Relaxed point defects in Ag3PO4 (P-43n)

Each is one defect in a periodic cell, named by the atoms that it adds and removes. Nearby atoms may have rearranged, and its site needn't be the most stable one. Unless it was free, the lattice is the bulk crystal's, which may come from another functional.

Si in place of one P atom (Ag24O32P7Si, atomic moments summing to 1 μB), loosely relaxed in r2SCAN:
64
Lattice="6.019 -6.019 -6.019 6.019 6.019 -6.019 6.019 -6.019 6.019" pbc="T T T"
Ag 12.008 -1.377 -9.045
O 9.814 -2.107 -8.056
O 8.211 2.135 -8.063
Ag 8.989 0.007 -7.603
O 12.855 -0.96 -6.964
Ag 13.231 -3.033 -6.08
Ag 7.151 -3.01 -5.953
Ag 10.169 -3.003 -6.022
P 6.023 -0.013 -5.987
Ag 7.854 3.063 -6.024
O 12.837 -5.063 -5.134
O 6.935 -5.042 -5.077
O 11.112 -0.827 -5.138
O 6.986 0.807 -5.106
O 5.178 4.991 -5.063
Ag 9.057 0.032 -4.637
Ag 15.066 -6.053 -4.483
Ag 9.041 -5.971 -4.497
O 9.903 -3.859 -3.957
O 15.888 -3.925 -3.943
O 14.058 -2.174 -3.905
O 8.143 -2.049 -3.761
O 3.922 2.088 -3.791
Ag 6.057 -4.581 -3.052
P 15.005 -9.056 -2.975
Ag 12.019 -7.491 -3.009
Ag 12.061 -4.562 -3.004
P 9.092 -2.969 -2.971
Ag 6.032 -1.652 -3.032
Ag 12.052 -1.402 -3.018
Ag 6.006 1.68 -3.024
O 3.94 -2.064 -2.235
O 8.071 2.128 -2.231
O 14.047 -9.912 -2.123
O 9.841 -8.113 -2.062
O 10.075 -2.15 -2.109
O 8.247 -3.903 -2.049
Ag 9.066 -6.007 -1.6
Ag 2.981 -0.011 -1.319
Ag 9.026 0.007 -1.335
O 12.854 -6.999 -0.881
O 5.199 -5.071 -0.943
O 11.241 -5.054 -0.882
O 6.97 -0.818 -0.912
O 5.031 0.816 -0.914
O 11.012 0.903 -0.923
Ag 10.224 -9.083 -0.016
P 6.033 -6.014 -0.024
Ag 4.848 -3.007 -0.049
Ag 7.881 -2.975 -0.006
P 6.003 0 -0.03
Si 12.035 -0.001 -0.022
Ag 10.914 -3.023 0.059
O 6.986 -5.17 0.847
O 11.059 -6.856 0.89
O 5.177 -0.959 0.881
Ag 9.015 -6.029 1.36
O 2.193 -2.077 2.034
O 3.989 -3.848 2.134
O 8.16 -2.136 2.077
P 9.018 -9.01 2.986
Ag 5.999 -4.523 3.026
P 3.015 -3 2.979
O 7.002 -6.883 4.996

One Ag vacancy (Ag23O32P8), relaxed in r2SCAN:
63
Lattice="6.0192 -6.0192 -6.0192 6.0192 6.0192 -6.0192 6.0192 6.0192 6.0192" pbc="T T T"
Ag 12.053 1.302 -9.047
O 15.941 3.916 -8.07
Ag 9.038 -0.022 -7.236
O 11.108 0.852 -6.947
O 12.961 5.101 -6.821
Ag 7.623 3.01 -6.019
Ag 10.534 3.01 -6.019
Ag 13.445 3.01 -6.019
P 6.022 5.986 -5.975
P 12.046 6.041 -5.992
O 6.855 0.883 -5.067
O 5.127 5.06 -5.112
O 11.108 5.167 -5.092
O 6.967 6.799 -5.063
Ag 9.038 6.041 -4.802
Ag 9.014 -0.018 -4.312
Ag 15.066 6.036 -4.225
O 9.959 2.082 -3.861
O 8.106 3.811 -3.928
O 14.212 3.962 -3.893
O 15.914 8.103 -3.881
O 8.081 -2.053 -3.789
P 9.026 -2.966 -2.977
Ag 6.01 -1.793 -3.032
Ag 6.002 1.216 -2.993
Ag 12.029 1.793 -2.987
P 9.022 2.983 -2.988
Ag 6.003 4.297 -3.009
Ag 12.053 4.717 -2.991
Ag 12.023 7.741 -3.011
O 3.94 -2.082 -2.158
O 8.158 2.081 -2.08
O 3.925 3.77 -2.076
O 9.895 3.935 -2.138
O 8.193 8.076 -2.127
O 14.125 8.227 -2.092
Ag 9.046 6.002 -1.794
Ag 2.995 0.018 -1.707
Ag 9.045 0.001 -1.287
O 12.986 5.239 -0.957
O 5.153 0.871 -0.926
O 6.89 5.09 -0.928
O 11.146 6.978 -0.907
O 11.123 0.934 -0.76
Ag 4.02 3.01 0
Ag 7.524 3.01 0
Ag 11.028 3.01 0
P 6.026 5.998 -0.027
P 12.041 6.052 -0.044
Ag 10.534 9.029 0
O 11.123 5.086 0.76
O 6.942 6.937 0.801
O 6.89 0.93 0.928
O 5.153 5.148 0.926
Ag 9.045 6.018 1.287
O 3.925 2.25 2.076
O 8.158 3.938 2.08
O 9.921 8.122 2.051
P 9.022 3.036 2.988
Ag 6.002 4.803 2.993
P 9.026 8.985 2.977
O 8.081 8.072 3.789
O 6.855 5.136 5.067
